Relaxed structures: P-4m2 InGaP2(112) [zincblende (110)] on F-43m AlP(110)

1 cell of InGaP2(112) on 2 of AlP(110), with [1-10] along [001]; the film is strained by −3.0% and −3.7% in the plane and +2.4% along its normal. The learned potential PET-MAD placed the film on the substrate, for up to three pairs of terminations. DFT then relaxed up to 6 Å on each side of the interface, with the rest of the substrate held and the rest of the film rigid, and the same atoms of each slab alone.

The strained slab of P-4m2 InGaP2(112) [zincblende (110)] alone (11 Ga, 11 In and 22 P atoms), relaxed in r2SCAN+rVV10:
44
Lattice="0 5.4636 0 -7.7267 0 0 0 0 34.56" pbc="T T F"
P -3.781 1.216 6.659
P -0.131 0.966 6.862
In -5.866 2.341 7.361
Ga -1.917 2.28 7.458
In -3.899 0.01 8.917
P -1.883 4.011 9
Ga -0.023 5.426 9.016
P -5.902 4.015 9.195
P -7.705 1.276 11.009
Ga -5.833 2.664 11.144
In -2.004 2.709 11.15
P -3.994 1.229 11.168
P -5.79 4.008 13.076
Ga -3.938 5.417 13.169
In -0.067 5.46 13.177
P -2.08 4.019 13.269
P -3.883 1.276 15.13
In -5.888 2.728 15.231
Ga -2.032 2.685 15.223
P -0.174 1.288 15.323
P -1.977 4.008 17.184
Ga -0.125 5.417 17.277
In -3.981 5.46 17.285
P -5.994 4.019 17.377
P -0.07 1.276 19.238
Ga -5.945 2.685 19.33
In -2.075 2.728 19.339
P -4.088 1.288 19.431
P -5.891 4.008 21.292
Ga -4.039 5.417 21.384
In -0.168 5.46 21.392
P -2.181 4.019 21.485
P -3.985 1.232 23.377
In -5.969 2.717 23.416
Ga -2.14 2.657 23.405
P -0.263 1.276 23.551
P -2.074 4.022 25.345
Ga -0.218 5.414 25.537
In -4.082 0.005 25.622
P -6.091 4.001 25.57
Ga -6.062 2.272 27.119
In -2.116 2.353 27.168
P -0.138 0.977 27.689
P -4.184 1.215 27.887
